Relaxed crystal structures

HfCo3 (Cmcm), relaxed in r2SCAN:
{"group": "Cmcm", "cell": {"a": 5.026, "b": 9.542, "c": 4.324}, "sites": [["Hf", "4c", 0, 0.1952, 0.25], ["Co", "4c", 0, 0.6424, 0.25], ["Co", "8g", 0.2372, 0.9338, 0.25]]}

ScNi3 (P63/mmc), relaxed in r2SCAN:
{"group": "P6_3/mmc", "cell": {"a": 5.272, "c": 4.173}, "sites": [["Ni", "6h", 0.8449, 0.6898, 0.25], ["Sc", "2c", "1/3", "2/3", 0.25]]}

PaCo3 (P63/mmc), relaxed in r2SCAN:
{"group": "P6_3/mmc", "cell": {"a": 5.353, "c": 4.412}, "sites": [["Co", "6h", 0.8448, 0.6896, 0.25], ["Pa", "2c", "1/3", "2/3", 0.25]]}

ThCo3 (P63/mmc), relaxed in r2SCAN:
{"group": "P6_3/mmc", "cell": {"a": 5.634, "c": 4.464}, "sites": [["Co", "6h", 0.8591, 0.7182, 0.25], ["Th", "2c", "1/3", "2/3", 0.25]]}

ThNi3 (P63/mmc), relaxed in r2SCAN:
{"group": "P6_3/mmc", "cell": {"a": 5.583, "c": 4.512}, "sites": [["Ni", "6h", 0.8538, 0.7076, 0.25], ["Th", "2c", "1/3", "2/3", 0.25]]}

PaFe3 (P63/mmc), relaxed in r2SCAN:
{"group": "P6_3/mmc", "cell": {"a": 5.302, "c": 4.878}, "sites": [["Fe", "6h", 0.8424, 0.6848, 0.25], ["Pa", "2c", "1/3", "2/3", 0.25]]}

NbCo3 (P63/mmc), relaxed in r2SCAN:
{"group": "P6_3/mmc", "cell": {"a": 5.147, "c": 4.207}, "sites": [["Co", "6h", 0.8405, 0.681, 0.25], ["Nb", "2c", "1/3", "2/3", 0.25]]}
